Relaxed crystal structures

Cs2RbErO3 (C2/m), relaxed in r2SCAN+rVV10:
{"group": "C2/m", "cell": {"a": 7.586, "b": 12.545, "c": 7.429, "beta": 100.08}, "sites": [["Cs", "4g", 0, 0.2041, 0], ["Cs", "4h", 0, 0.2678, 0.5], ["Rb", "4i", 0.3626, 0, 0.1396], ["Er", "4i", 0.1716, 0, 0.6537], ["O", "4i", 0.1147, 0, 0.3586], ["O", "8j", 0.196, 0.3663, 0.225]]}

RbErO2 (R-3m), relaxed in r2SCAN+rVV10:
{"group": "R-3m", "cell": {"a": 3.423, "c": 19.395}, "sites": [["Rb", "3a", 0, 0, 0], ["Er", "3b", 0, 0, 0.5], ["O", "6c", 0, 0, 0.225]]}

CsErO2 (P63/mmc), relaxed in r2SCAN+rVV10:
{"group": "P6_3/mmc", "cell": {"a": 3.479, "c": 13.543}, "sites": [["Cs", "2c", "1/3", "2/3", 0.25], ["Er", "2a", 0, 0, 0], ["O", "4f", "1/3", "2/3", 0.5819]]}

Rb3ErO3 (C2/m), relaxed in r2SCAN+rVV10:
{"group": "C2/m", "cell": {"a": 7.642, "b": 12.053, "c": 7.088, "beta": 99.54}, "sites": [["Rb", "4g", 0, 0.2007, 0], ["Rb", "4h", 0, 0.2586, 0.5], ["Rb", "4i", 0.3608, 0, 0.1388], ["Er", "4i", 0.1797, 0, 0.6464], ["O", "4i", 0.0975, 0, 0.3386], ["O", "8j", 0.1908, 0.3595, 0.2324]]}

Rb5ErO4 (Pmmn), relaxed in r2SCAN+rVV10:
{"group": "Pmmn", "origin": 2, "cell": {"a": 8.361, "b": 8.911, "c": 6.547}, "sites": [["Rb", "2a", 0.25, 0.25, 0.1608], ["Rb", "8g", 0.0156, 0.5611, 0.2607], ["Er", "2b", 0.25, 0.75, 0.7851], ["O", "4e", 0.25, 0.5475, 0.9603], ["O", "4f", 0.5333, 0.25, 0.3859]]}

Cs3ErO3 (C2/m), relaxed in r2SCAN+rVV10:
{"group": "C2/m", "cell": {"a": 7.877, "b": 12.492, "c": 7.515, "beta": 101.41}, "sites": [["Cs", "4g", 0, 0.2068, 0], ["Cs", "4h", 0, 0.2641, 0.5], ["Cs", "4i", 0.3582, 0, 0.1486], ["Er", "4i", 0.171, 0, 0.6516], ["O", "4i", 0.1033, 0, 0.3588], ["O", "8j", 0.202, 0.3633, 0.2316]]}

CsRbO2 (P-62m), relaxed in r2SCAN+rVV10:
{"group": "P-62m", "cell": {"a": 7.413, "c": 5.584}, "sites": [["Cs", "3f", 0.377, 0, 0], ["Rb", "3g", 0.7099, 0, 0.5], ["O", "2e", 0, 0, 0.1353], ["O", "4h", "1/3", "2/3", 0.3642]]}

RbO3 (P21), relaxed in r2SCAN+rVV10:
{"group": "P2_1", "cell": {"a": 4.278, "b": 5.824, "c": 5.52, "beta": 100.93}, "sites": [["Rb", "2a", 0.0591, 0, 0.2318], ["O", "2a", 0.2406, 0.4926, 0.3342], ["O", "2a", 0.4816, 0.1814, 0.9125], ["O", "2a", 0.5281, 0.529, 0.2721]]}

CsRbO6 (I4/mcm), relaxed in r2SCAN+rVV10:
{"group": "I4/mcm", "cell": {"a": 8.91, "c": 7.705}, "sites": [["Cs", "4b", 0, 0.5, 0.25], ["Rb", "4a", 0, 0, 0.25], ["O", "8h", 0.2368, 0.7368, 0], ["O", "16k", 0.0881, 0.767, 0]]}

Cs3(O2)2 (Fdd2), relaxed in r2SCAN+rVV10:
{"group": "Fdd2", "cell": {"a": 14.669, "b": 16.342, "c": 5.497}, "sites": [["Cs", "8a", 0, 0, 0], ["Cs", "16b", 0.0086, 0.1603, 0.4808], ["O", "16b", 0.1009, 0.1829, 0.9635], ["O", "16b", 0.1054, 0.4868, 0.0494]]}
